Relaxed point defects in Sr7SnN6 (Pbcn)

Each is one defect in a periodic cell, named by the atoms that it adds and removes. Nearby atoms may have rearranged, and its site needn't be the most stable one. Unless it was free, the lattice is the bulk crystal's, which may come from another functional.

One interstitial Sn atom (N48Sn9Sr56, charge +4), loosely relaxed in r2SCAN:
113
Lattice="0 -13.2858 0 11.7575 -6.6429 0 0 0 14.0957" pbc="T T T"
N 7.911 -10.522 0.044
Sr 0.638 -2.085 0.043
N 7.966 -17.249 0.075
N 9.839 -13.901 0.116
N 1.775 -12.653 0.176
Sr 5.546 -11.482 0.336
Sr 0.482 -8.142 0.311
Sr 5.521 -4.823 0.319
N 10.45 -7.116 0.521
Sr 3.499 -7.354 1.627
Sr 2.431 -4.167 1.643
Sr 3.526 -13.986 1.69
Sn 0.328 -13.022 1.676
Sr 2.567 -10.559 1.694
Sr 8.881 -15.469 1.791
Sr 8.628 -12.208 1.786
N 11.293 -10.562 1.779
Sr 9.108 -8.866 1.796
N 6.531 -14.035 1.884
N 6.667 -7.399 1.896
Sr 8.719 -5.553 1.918
N 11.246 -17.844 2.309
N 1.573 -8.366 2.826
N 4.359 -5.011 2.82
N 4.404 -11.545 2.881
N 1.3 -1.132 2.976
Sr 0.022 -6.276 3.435
Sr 5.874 -16.222 3.525
Sn 5.912 -12.861 3.519
Sn 11.715 -9.447 3.489
Sn 5.944 -6.215 3.48
Sn 0.057 -9.585 3.614
Sr 6.005 -9.565 3.556
N 10.186 -14.986 4.042
N 7.513 -11.682 4.178
N 7.457 -4.926 4.162
N 10.064 -8.442 4.257
Sr 11.494 -19.501 4.664
N 0.845 -4.102 4.854
N 5.083 -14.121 4.967
N 5.29 -7.429 5.044
Sr 3.148 -12.209 5.22
Sr 3.171 -5.563 5.193
Sr 2.817 -8.895 5.266
Sr 2.724 -2.215 5.278
Sr 9.231 -17.178 5.448
Sr 8.408 -13.937 5.411
N 0.642 -10.497 5.365
Sr 9.293 -10.655 5.462
Sr 8.228 -7.369 5.476
Sr 11.429 -14.891 6.737
Sr 6.257 -4.854 6.706
Sr 6.303 -11.484 6.78
N 1.793 -13.86 6.939
Sr 11.255 -8.32 6.889
N 1.993 -7.225 6.928
N 3.929 -3.88 6.95
N 3.956 -10.592 6.986
N 9.952 -6.057 6.968
N 9.87 -12.691 7.113
N 7.787 -15.99 7.154
N 7.792 -9.371 7.156
Sr 0.484 -5.149 7.233
Sr 5.464 -15.043 7.295
Sr 5.463 -8.415 7.354
Sr 0.468 -11.675 7.533
Sr 3.438 -5.953 8.621
Sr 3.45 -12.596 8.66
Sr 2.476 -9.27 8.653
Sr 2.46 -2.64 8.699
Sr 9.025 -17.712 8.766
Sr 8.644 -14.346 8.833
Sr 8.989 -11.06 8.849
Sr 8.607 -7.722 8.88
N 11.113 -15.84 9.029
N 6.593 -5.884 8.966
N 6.566 -12.448 9.072
N 10.872 -9.165 9.113
N 1.534 -5.031 9.821
N 4.31 -14.937 9.91
N 4.293 -8.285 9.936
N 1.625 -11.644 10.013
Sr 5.895 -3.684 10.411
Sr 0.011 -0.442 10.446
Sn 5.872 -7.053 10.544
Sr 0.006 -7.038 10.512
Sn 0.002 -3.783 10.502
Sn 5.873 -13.7 10.574
Sn 0.004 -10.417 10.563
Sr 5.832 -10.354 10.585
N 10.157 -18.351 11.145
N 7.426 -14.951 11.218
N 10.211 -11.631 11.279
N 7.438 -8.283 11.265
N 0.899 -2.453 11.821
N 5.284 -5.77 12.094
Sr 3.116 -14.309 12.207
N 5.182 -12.554 12.206
N 0.572 -9.305 12.233
Sr 2.835 -4.394 12.218
Sr 3.152 -7.68 12.278
Sr 9.307 -15.814 12.432
Sr 2.723 -11.021 12.386
Sr 9.311 -9.327 12.36
Sr 8.169 -5.845 12.383
Sr 8.288 -12.592 12.459
Sr 11.185 -18.172 13.471
Sr 6.199 -15.081 13.715
Sr 11.286 -11.875 13.746
Sr 6.277 -8.46 13.764
N 3.934 -9.355 13.975
N 1.967 -6.029 13.998
N 3.775 -2.662 14.054

One interstitial Sn atom (N48Sn9Sr56, charge +2), loosely relaxed in r2SCAN:
113
Lattice="0 -13.2858 0 11.7575 -6.6429 0 0 0 14.0957" pbc="T T T"
N 7.822 -17.128 0.126
N 9.847 -7.216 0.146
Sr 0.456 -1.586 0.118
N 8.131 -10.671 0.277
Sr 5.428 -4.856 0.311
N 10.062 -13.446 0.361
Sr 5.513 -11.528 0.436
Sr 0.528 -8.162 0.535
Sn 10.432 -11.265 0.594
Sr 3.387 -14.056 1.636
Sr 2.437 -10.68 1.642
Sr 2.42 -4.117 1.595
Sr 3.532 -7.388 1.695
N 11.122 -17.216 1.793
Sr 9.077 -15.518 1.766
Sr 8.608 -5.51 1.797
Sr 8.885 -8.756 1.942
N 6.356 -14.017 1.962
N 6.536 -7.469 1.995
Sr 8.332 -12.425 2.211
N 10.372 -10.983 2.674
N 1.398 -1.797 2.651
N 4.334 -4.973 2.874
N 4.216 -11.598 2.961
N 1.553 -8.261 2.955
Sr 11.738 -19.579 3.304
Sr 5.873 -16.236 3.48
Sn 11.729 -16.194 3.506
Sn 5.674 -12.919 3.648
Sn 11.68 -9.562 3.577
Sn 5.88 -6.226 3.553
Sr 11.678 -12.944 3.662
Sr 5.802 -9.601 3.682
N 10.085 -15.002 4.165
N 10.214 -8.214 4.242
N 7.462 -5.007 4.208
N 7.243 -11.731 4.4
N 4.978 -14.262 5.03
N 0.604 -10.854 4.982
N 0.792 -4.156 4.985
N 5.096 -7.448 5.061
Sr 3.107 -5.59 5.247
Sr 2.985 -12.223 5.306
Sr 2.725 -8.874 5.305
Sr 2.737 -2.294 5.297
Sr 9.252 -10.676 5.37
Sr 9.306 -17.326 5.473
Sr 8.252 -14.028 5.533
Sr 8.326 -7.3 5.492
Sr 11.317 -14.859 6.608
Sr 11.356 -8.063 6.709
Sr 6.222 -11.423 6.812
Sr 6.256 -4.805 6.763
N 3.866 -10.555 6.958
N 3.865 -3.942 7.026
N 1.969 -13.887 7.087
N 7.752 -9.329 7.113
N 1.836 -7.226 7.116
N 7.737 -15.977 7.188
N 9.918 -12.752 7.187
N 9.822 -6.03 7.219
Sr 0.446 -4.94 7.267
Sr 5.36 -15.056 7.38
Sr 0.378 -11.632 7.359
Sr 5.453 -8.341 7.377
N 11.225 -16.097 8.741
Sr 3.438 -12.579 8.722
Sr 2.513 -9.322 8.698
Sr 3.438 -5.921 8.714
Sr 9.034 -10.983 8.783
N 11.1 -9.265 8.833
Sr 8.62 -7.697 8.839
Sr 2.425 -2.59 8.772
Sr 9.021 -17.622 8.863
Sr 8.517 -14.283 8.868
N 6.516 -12.525 9.012
N 6.563 -5.894 8.981
Sr 0.043 -7.11 9.621
N 4.377 -8.34 9.933
N 4.35 -14.952 9.993
N 1.543 -5.044 10.039
N 1.651 -11.555 10.086
Sr 0.014 -0.304 10.345
Sr 5.945 -10.341 10.533
Sn 11.746 -10.33 10.489
Sr 5.944 -3.713 10.539
Sn 5.901 -13.695 10.627
Sn 0.038 -10.288 10.576
Sn 5.92 -7.07 10.577
N 10.111 -11.551 11.105
N 10.204 -18.134 11.277
N 7.5 -14.916 11.27
N 7.487 -8.306 11.283
N 0.827 -2.261 11.775
N 0.41 -8.659 11.89
N 5.27 -5.812 12.106
N 5.345 -12.435 12.207
Sr 3.091 -14.319 12.251
Sr 2.94 -11.084 12.337
Sr 3.208 -7.702 12.273
Sr 2.841 -4.315 12.279
Sr 9.441 -9.223 12.445
Sr 9.368 -15.903 12.45
Sr 8.326 -12.528 12.505
Sr 0.092 -6.16 12.527
Sr 8.329 -5.918 12.489
Sr 11.377 -18.452 13.749
Sr 6.211 -15.076 13.788
Sr 6.34 -8.471 13.804
N 3.994 -9.395 14.027
N 2.152 -6.113 14.017
N 3.879 -2.718 14.004
N 1.995 -12.647 14.05

One interstitial Sn atom (N48Sn9Sr56, charge +3, atomic moments summing to 0.6 μB), relaxed in r2SCAN:
113
Lattice="0 -13.2858 0 11.7575 -6.6429 0 0 0 14.0957" pbc="T T T"
N 7.879 -17.225 0.049
N 9.835 -13.885 0.083
N 7.895 -10.505 0.051
N 1.77 -12.661 0.174
Sr 0.584 -1.992 0.178
Sr 5.552 -11.501 0.334
Sr 0.427 -8.233 0.32
Sr 5.492 -4.838 0.311
N 10.448 -7.022 0.609
Sr 3.466 -7.304 1.628
Sr 3.506 -13.972 1.67
Sr 2.567 -10.511 1.687
Sr 2.456 -4.092 1.661
N 11.292 -17.272 1.767
Sr 8.939 -15.459 1.765
Sn 0.33 -12.838 1.792
Sr 8.68 -12.16 1.792
N 11.197 -10.637 1.831
Sr 9.111 -8.811 1.848
N 6.528 -14.019 1.882
N 6.695 -7.378 1.906
Sr 8.736 -5.471 1.879
N 4.371 -4.981 2.843
N 4.406 -11.531 2.884
N 1.614 -8.28 2.908
N 1.447 -1.451 2.885
Sr 0.027 -6.25 3.429
Sr 5.905 -16.195 3.518
Sn 5.927 -12.841 3.506
Sn 0.018 -9.526 3.52
Sn 11.73 -9.523 3.515
Sn 5.966 -6.192 3.48
Sr 5.998 -9.548 3.552
N 10.171 -14.919 4.052
N 7.51 -11.65 4.174
N 7.488 -4.91 4.155
N 10.108 -8.475 4.312
Sr 11.666 -19.691 4.788
N 0.813 -4.175 4.923
N 5.153 -14.084 5.009
N 5.323 -7.402 5.061
Sr 3.188 -12.236 5.185
N 0.536 -10.551 5.247
Sr 3.174 -5.616 5.195
Sr 2.737 -2.288 5.245
Sr 2.767 -8.933 5.252
Sr 9.282 -17.2 5.443
Sr 8.38 -13.941 5.412
Sr 9.301 -10.681 5.467
Sr 8.252 -7.373 5.471
Sr 11.405 -14.875 6.697
Sr 6.263 -4.864 6.697
N 1.735 -13.862 6.815
Sr 6.292 -11.489 6.771
N 3.924 -10.614 6.975
Sr 11.214 -8.377 6.951
N 2.002 -7.273 6.958
N 9.947 -6.089 7.001
N 3.931 -3.908 6.964
N 7.8 -16.003 7.147
N 9.859 -12.698 7.149
N 7.799 -9.376 7.173
Sr 5.484 -15.062 7.306
Sr 5.455 -8.43 7.343
Sr 0.485 -5.195 7.257
Sr 0.444 -11.656 7.511
Sr 3.421 -12.619 8.632
Sr 3.45 -5.965 8.639
Sr 2.471 -9.274 8.67
Sr 2.461 -2.666 8.676
Sr 9.007 -17.725 8.767
Sr 8.638 -14.358 8.83
Sr 8.975 -11.071 8.87
Sr 8.596 -7.718 8.897
N 11.118 -15.878 8.966
N 6.584 -5.886 8.972
N 6.533 -12.47 9.051
N 10.858 -9.161 9.176
N 1.548 -5.01 9.832
N 4.284 -14.944 9.907
N 4.302 -8.301 9.933
N 1.595 -11.687 9.996
Sr 5.88 -3.693 10.437
Sn 11.748 -17.066 10.534
Sr 0.002 -7.058 10.489
Sr 11.734 -7.098 10.501
Sn 0.001 -3.793 10.539
Sn 5.852 -13.705 10.576
Sr 5.841 -10.361 10.588
Sn 5.869 -7.063 10.552
N 10.13 -18.33 11.135
N 7.418 -14.95 11.213
N 10.207 -11.663 11.269
N 7.441 -8.284 11.275
N 0.813 -2.491 11.939
N 0.61 -9.254 12.145
N 5.272 -5.78 12.088
Sr 3.092 -14.334 12.241
N 5.146 -12.533 12.18
Sr 3.124 -7.685 12.291
Sr 2.813 -4.387 12.258
Sr 9.297 -15.843 12.44
Sr 2.748 -11.035 12.371
Sr 9.309 -9.359 12.368
Sr 8.167 -5.845 12.406
Sr 8.307 -12.616 12.48
Sr 11.26 -18.195 13.447
Sr 6.22 -15.089 13.732
Sr 11.346 -11.874 13.751
Sr 6.274 -8.456 13.777
N 3.937 -9.36 13.967
N 1.996 -6.024 14.017
N 3.824 -2.674 14.036

N in place of one Sr atom (N49Sn8Sr55, charge +1), loosely relaxed in r2SCAN:
112
Lattice="0 -13.2858 0 11.7575 -6.6429 0 0 0 14.0957" pbc="T T T"
N 7.815 -17.231 0.058
N 7.852 -10.571 0.111
N 9.8 -7.236 0.094
Sr 5.433 -4.858 0.217
Sr 0.41 -8.12 0.322
Sr 5.522 -11.547 0.357
Sr 0.402 -1.51 0.354
Sr 3.415 -13.978 1.641
Sr 2.465 -10.684 1.627
Sr 2.41 -4.046 1.587
Sr 8.888 -15.489 1.658
Sr 3.42 -7.385 1.661
Sr 8.693 -12.222 1.81
Sr 8.999 -8.923 1.835
Sr 8.584 -5.607 1.791
N 6.568 -14.016 1.865
N 11.099 -10.794 2.012
N 6.608 -7.516 2.057
N 10.963 -17.546 2.165
N 4.245 -5.052 2.836
N 4.296 -11.655 2.908
N 1.556 -1.655 2.913
N 1.556 -8.444 2.964
Sr 5.806 -16.233 3.336
Sn 11.623 -16.132 3.473
Sn 5.924 -12.876 3.494
Sn 5.819 -6.262 3.526
Sr 11.679 -19.605 3.638
Sr 5.867 -9.609 3.597
Sr 0.014 -6.219 3.612
Sn 0.016 -2.923 3.562
N 10.105 -14.855 4.055
N 7.48 -11.629 4.205
N 10.194 -8.331 4.214
N 7.334 -4.979 4.174
N 5.278 -14.182 4.985
N 5.114 -7.485 5.066
N 0.711 -4.171 5.087
Sr 9.053 -16.989 5.16
Sr 2.818 -2.471 5.189
Sr 3.221 -12.425 5.298
Sr 2.763 -8.99 5.31
Sr 3.123 -5.694 5.299
Sr 8.384 -7.282 5.389
Sr 8.336 -13.849 5.475
N 0.338 -10.578 5.548
Sr 9.352 -10.566 5.483
N 10.548 -18.868 6.169
N 11.256 -17.774 6.424
Sr 6.327 -11.45 6.807
Sr 6.284 -4.883 6.76
Sr 11.335 -14.968 6.937
N 2.256 -14.17 6.926
N 3.994 -10.625 6.896
Sr 11.636 -7.879 6.856
N 1.899 -7.339 6.986
N 3.99 -4.063 7.016
N 9.805 -12.65 7.139
N 7.863 -9.242 7.137
N 7.9 -16.057 7.197
Sr 5.425 -15.087 7.299
Sr 5.496 -8.381 7.371
Sr 0.396 -5.164 7.367
Sr 9.459 -17.61 8.601
Sr 3.281 -12.665 8.642
Sr 2.451 -9.467 8.623
Sr 3.348 -6.07 8.714
Sr 2.524 -2.746 8.674
Sr 8.623 -14.319 8.925
Sr 9.006 -11.031 8.872
N 6.695 -6.018 8.921
Sr 8.62 -7.795 9.041
N 6.619 -12.408 9.108
N 11.101 -8.969 9.085
N 10.917 -15.605 9.367
N 4.316 -14.954 9.906
N 4.28 -8.348 9.906
N 1.517 -4.975 9.915
N 1.643 -11.613 10.092
Sr 5.99 -3.738 10.378
Sn 5.871 -7.106 10.531
Sn 5.856 -13.702 10.571
Sr 5.816 -10.397 10.645
Sn 11.75 -10.324 10.576
Sn 0.056 -10.37 10.653
Sr 0.081 -0.349 10.733
Sr 11.741 -13.627 10.769
N 10.196 -18.304 11.137
N 7.413 -14.951 11.213
N 10.157 -11.546 11.22
N 7.414 -8.362 11.236
N 5.19 -5.777 11.984
N 5.213 -12.556 12.202
N 0.682 -2.58 12.213
Sr 9.326 -15.908 12.347
Sr 3.129 -14.342 12.321
N 0.68 -9.271 12.303
Sr 3.146 -7.737 12.318
Sr 2.767 -4.374 12.255
Sr 2.774 -11.028 12.371
Sr 8.326 -5.938 12.429
Sr 8.302 -12.576 12.468
Sr 9.324 -9.259 12.504
Sr 6.259 -15.056 13.686
Sr 11.315 -18.348 13.85
Sr 11.349 -11.686 13.785
Sr 6.338 -8.461 13.838
N 1.898 -12.687 14.044
N 1.943 -6.066 13.997
N 3.937 -2.725 14.049
N 9.835 -13.89 14.092
N 3.984 -9.349 14.066

N in place of one Sr atom (N49Sn8Sr55, charge +3), loosely relaxed in r2SCAN:
112
Lattice="0 -13.2858 0 11.7575 -6.6429 0 0 0 14.0957" pbc="T T T"
N 7.804 -17.225 0.029
N 9.749 -13.875 0.023
N 7.825 -10.572 0.084
N 9.8 -7.254 0.078
Sr 5.454 -4.82 0.241
Sr 0.427 -1.473 0.234
Sr 5.465 -11.483 0.316
Sr 0.357 -8.167 0.357
Sr 3.453 -13.994 1.578
Sr 2.404 -10.642 1.596
Sr 3.366 -7.28 1.586
Sr 2.436 -4.006 1.558
Sr 8.993 -15.573 1.741
Sr 8.634 -5.595 1.749
N 11.067 -17.274 1.836
Sr 8.562 -12.263 1.831
Sr 8.988 -8.924 1.783
N 6.493 -14.121 2.054
N 6.64 -7.488 2.106
N 10.95 -10.899 2.216
N 1.614 -1.75 2.835
N 4.208 -11.665 2.885
N 1.548 -8.204 2.898
N 4.275 -4.911 2.908
Sr 0.041 -12.857 3.239
Sr 5.939 -16.218 3.533
Sr 5.725 -9.623 3.452
Sn 0.008 -9.532 3.462
Sn 11.745 -9.505 3.546
Sn 5.83 -6.18 3.513
Sn 5.764 -12.893 3.578
Sr 11.739 -12.924 3.742
N 10.219 -8.15 4.127
N 10.161 -15.018 4.195
N 7.307 -11.611 4.198
N 7.461 -5.013 4.223
N 0.748 -10.895 4.839
Sr 8.066 -7.534 5.064
N 5.21 -7.401 5.114
Sr 2.851 -2.475 5.077
N 5.049 -14.093 5.182
Sr 2.982 -12.131 5.177
Sr 2.697 -8.938 5.216
Sr 9.404 -17.28 5.296
Sr 9.262 -10.764 5.302
Sr 3.166 -5.716 5.288
N 0.59 -3.835 5.319
Sr 8.314 -14.033 5.409
Sr 11.042 -8.566 6.619
Sr 6.268 -11.606 6.691
Sr 6.311 -4.9 6.752
Sr 11.29 -14.969 6.857
N 4.007 -10.594 6.881
N 1.851 -7.296 6.911
N 9.755 -12.661 7.034
N 3.946 -3.931 6.965
N 7.996 -16.078 7.094
N 1.348 -13.389 7.137
N 8.101 -9.156 7.063
Sr 5.54 -8.519 7.342
Sr 5.561 -15.168 7.395
N 0.309 -12.841 7.35
Sr 0.362 -5.207 7.409
N 10.968 -19.091 7.525
Sr 2.418 -9.375 8.583
Sr 3.508 -12.461 8.722
Sr 3.364 -6.067 8.666
Sr 2.445 -2.789 8.722
Sr 8.98 -10.984 8.812
Sr 8.671 -14.24 8.881
Sr 9.093 -17.483 8.981
N 11.165 -9.102 8.998
Sr 8.682 -7.684 9.033
N 6.551 -12.395 9.066
N 6.818 -5.788 9.082
N 10.936 -15.601 9.303
N 4.261 -14.864 9.789
N 4.328 -8.289 9.806
N 1.572 -4.968 9.906
N 1.714 -11.558 10.035
Sn 5.901 -7.071 10.518
Sr 0.119 -0.329 10.538
Sn 5.875 -13.715 10.552
Sn 0.065 -10.363 10.599
Sn 11.751 -10.355 10.576
Sr 5.845 -3.73 10.613
Sr 5.855 -10.358 10.683
Sr 0.003 -7.01 10.813
N 10.252 -18.333 11.149
N 7.421 -15.014 11.125
N 10.165 -11.571 11.201
N 7.451 -8.36 11.15
N 5.226 -5.892 12.092
N 0.719 -2.494 12.098
N 5.252 -12.566 12.181
Sr 3.145 -14.318 12.269
N 0.662 -9.272 12.273
Sr 3.156 -7.692 12.298
Sr 2.715 -4.357 12.28
Sr 9.321 -15.883 12.429
Sr 8.292 -12.551 12.45
Sr 2.759 -10.986 12.361
Sr 8.341 -5.936 12.424
Sr 9.317 -9.256 12.47
Sr 11.346 -18.325 13.708
Sr 6.308 -15.024 13.778
Sr 6.332 -8.38 13.826
Sr 11.262 -11.734 13.9
N 1.883 -6.022 13.949
N 3.974 -2.725 13.945
N 1.922 -12.677 14.041
N 4.001 -9.317 14.049

N in place of one Sr atom (N49Sn8Sr55, charge -1, atomic moments summing to 1.2 μB), loosely relaxed in r2SCAN:
112
Lattice="0 -13.2858 0 11.7575 -6.6429 0 0 0 14.0957" pbc="T T T"
N 7.769 -17.205 0.03
N 1.934 -12.662 0.043
N 9.772 -13.847 0.078
N 7.809 -10.537 0.114
N 9.846 -7.228 0.125
Sr 0.448 -1.532 0.194
Sr 5.413 -4.812 0.294
Sr 5.46 -11.471 0.355
Sr 0.353 -8.179 0.393
Sr 3.455 -13.992 1.634
Sr 3.405 -7.296 1.624
Sr 2.388 -4.018 1.635
Sr 2.431 -10.641 1.706
N 11.032 -17.224 1.781
Sr 8.973 -15.539 1.789
Sr 8.616 -12.211 1.827
Sr 9.015 -8.895 1.813
Sr 8.596 -5.564 1.753
N 6.546 -14.067 1.979
N 11.034 -10.759 2.004
N 6.6 -7.424 2.006
N 1.58 -1.698 2.849
N 4.331 -11.596 2.908
N 1.545 -8.229 2.886
N 4.298 -4.926 2.873
Sr 0.009 -12.896 3.174
Sr 5.925 -16.207 3.526
Sn 11.736 -16.189 3.457
Sr 5.875 -9.565 3.532
Sn 5.86 -6.184 3.513
Sn 5.874 -12.862 3.555
Sr 11.73 -12.901 3.586
Sn 11.755 -9.54 3.551
N 7.448 -4.949 4.145
N 10.193 -15.005 4.237
N 7.46 -11.628 4.203
N 10.222 -8.265 4.216
N 0.887 -10.987 4.657
N 5.175 -7.444 5.038
N 0.805 -4.188 4.984
N 5.17 -14.136 5.056
Sr 2.839 -2.456 5.121
Sr 3.025 -12.205 5.222
Sr 2.708 -8.955 5.197
Sr 8.172 -7.405 5.334
Sr 3.129 -5.682 5.263
Sr 9.393 -17.416 5.428
Sr 8.334 -14.008 5.451
Sr 9.298 -10.611 5.476
Sr 6.268 -11.539 6.725
Sr 11.223 -7.687 6.684
Sr 11.303 -14.813 6.848
Sr 6.396 -4.884 6.805
N 2.203 -14.075 6.91
N 3.94 -10.588 6.931
N 1.912 -7.309 6.926
N 3.96 -3.967 6.951
N 9.813 -12.651 7.11
N 7.692 -9.392 7.116
N 9.39 -6.084 7.067
N 7.86 -15.973 7.16
Sr 5.354 -8.463 7.333
Sr 0.368 -4.989 7.332
Sr 5.472 -15.088 7.357
N 1.561 -13.764 7.975
Sr 2.323 -9.362 8.608
Sr 3.382 -6.034 8.66
Sr 2.533 -2.768 8.743
Sr 9.157 -17.631 8.811
Sr 3.514 -12.429 8.782
Sr 8.963 -10.981 8.83
N 11.036 -9.266 8.784
Sr 8.467 -7.682 8.813
Sr 8.645 -14.308 8.899
N 6.517 -12.448 9.063
N 6.484 -5.83 9.102
N 11.02 -15.623 9.226
N 4.351 -14.973 9.925
N 4.234 -8.331 9.918
N 1.539 -4.981 9.911
N 1.727 -11.481 10.143
Sr 0.132 -0.282 10.188
Sn 11.72 -10.313 10.481
Sn 5.884 -13.706 10.601
Sn 0.044 -10.33 10.632
Sr 5.839 -10.338 10.619
Sn 5.796 -7.076 10.612
Sr 5.92 -3.731 10.611
Sr 11.742 -13.626 10.712
N 10.236 -18.302 11.163
N 7.465 -14.907 11.257
N 10.166 -11.519 11.253
N 7.385 -8.308 11.266
N 0.72 -2.336 11.906
N 5.197 -12.489 12.17
N 5.109 -5.86 12.161
Sr 3.094 -14.283 12.251
N 0.607 -9.192 12.283
Sr 3.071 -7.683 12.33
Sr 2.721 -4.341 12.273
Sr 2.758 -10.962 12.417
Sr 8.348 -5.947 12.424
Sr 9.341 -15.879 12.472
Sr 8.286 -12.534 12.482
Sr 9.311 -9.217 12.464
Sr 11.372 -18.367 13.694
Sr 6.269 -15.033 13.777
Sr 11.283 -11.75 13.828
Sr 6.28 -8.385 13.819
N 1.891 -5.987 13.993
N 3.888 -2.686 13.984
N 3.944 -9.304 14.077

N in place of one Sr atom (N49Sn8Sr55, charge -3), loosely relaxed in r2SCAN:
112
Lattice="0 -13.2858 0 11.7575 -6.6429 0 0 0 14.0957" pbc="T T T"
N 1.986 -12.663 0.022
N 7.773 -17.185 0.079
N 9.823 -13.839 0.057
N 7.849 -10.542 0.095
N 9.858 -7.216 0.141
Sr 5.483 -11.467 0.336
Sr 5.433 -4.81 0.313
Sr 0.454 -1.539 0.26
Sr 0.401 -8.177 0.371
Sr 3.485 -13.986 1.623
Sr 3.448 -7.313 1.64
Sr 2.451 -10.664 1.705
Sr 2.436 -4.025 1.663
N 11.068 -17.22 1.768
Sr 8.997 -15.525 1.762
Sr 8.665 -12.201 1.79
Sr 9.034 -8.903 1.816
Sr 8.638 -5.55 1.766
N 6.586 -14.047 1.924
N 11.087 -10.745 1.968
N 6.65 -7.43 1.991
N 1.611 -1.687 2.835
N 4.361 -11.618 2.879
N 1.565 -8.242 2.876
N 4.377 -4.934 2.857
Sr 0.026 -12.911 3.226
Sr 5.985 -16.212 3.544
Sn 11.756 -16.197 3.46
Sn 5.927 -12.853 3.515
Sr 5.908 -9.579 3.529
Sn 5.92 -6.201 3.516
Sn 0.051 -2.915 3.545
Sr 11.754 -12.912 3.561
N 7.513 -11.605 4.147
N 10.204 -15.009 4.222
N 10.269 -8.295 4.194
N 7.511 -4.981 4.184
N 0.882 -10.99 4.671
N 0.864 -4.245 4.935
N 5.338 -14.128 5.038
N 5.166 -7.486 4.984
Sr 2.724 -8.995 5.201
Sr 2.858 -2.398 5.193
Sr 2.999 -12.285 5.286
Sr 8.29 -7.405 5.334
Sr 3.164 -5.681 5.25
Sr 8.339 -14.002 5.443
Sr 9.409 -17.355 5.489
Sr 9.328 -10.591 5.474
Sr 6.272 -11.563 6.725
Sr 11.543 -7.635 6.743
Sr 6.45 -4.865 6.835
Sr 11.331 -14.798 6.894
N 3.975 -10.584 6.924
N 1.954 -7.342 6.945
N 2.31 -14.128 6.977
N 9.399 -6.111 7.014
N 4.023 -4.044 6.964
N 7.864 -15.944 7.133
N 9.843 -12.649 7.092
N 7.699 -9.436 7.083
Sr 5.408 -15.081 7.334
Sr 5.396 -8.467 7.291
Sr 0.401 -4.987 7.317
N 10.32 -6.132 8.165
Sr 3.321 -12.594 8.642
Sr 2.414 -9.4 8.617
Sr 2.492 -2.71 8.647
N 11.263 -9.392 8.728
Sr 3.401 -6.033 8.666
Sr 9.027 -10.995 8.807
Sr 8.535 -7.71 8.782
Sr 8.63 -14.298 8.895
Sr 9.098 -17.57 8.965
N 6.583 -12.475 9.052
N 6.577 -5.779 9.155
N 10.965 -15.552 9.288
N 4.301 -8.321 9.899
N 4.293 -14.948 9.953
Sr 11.62 -6.748 10.044
N 1.601 -5.054 9.993
N 1.674 -11.522 10.109
Sr 5.859 -10.365 10.53
Sn 0.018 -3.728 10.498
Sn 5.856 -13.701 10.578
Sn 0.056 -10.274 10.639
Sn 5.865 -7.08 10.604
Sr 5.858 -3.72 10.612
Sr 0.001 -6.98 10.735
N 7.422 -14.944 11.242
N 10.151 -11.546 11.2
N 7.445 -8.329 11.244
N 10.224 -18.114 11.352
N 0.629 -2.555 12.107
Sr 3.032 -14.28 12.236
N 5.227 -12.482 12.16
N 0.762 -9.119 12.229
N 5.207 -5.903 12.202
Sr 3.119 -7.679 12.323
Sr 2.737 -4.345 12.297
Sr 2.793 -10.972 12.378
Sr 8.342 -5.91 12.449
Sr 9.331 -15.864 12.473
Sr 8.295 -12.533 12.458
Sr 9.373 -9.222 12.464
Sr 11.406 -18.387 13.7
Sr 6.26 -15.035 13.75
Sr 11.353 -11.718 13.793
Sr 6.322 -8.396 13.795
N 1.954 -5.994 14.026
N 3.902 -2.676 13.972
N 3.982 -9.309 14.083
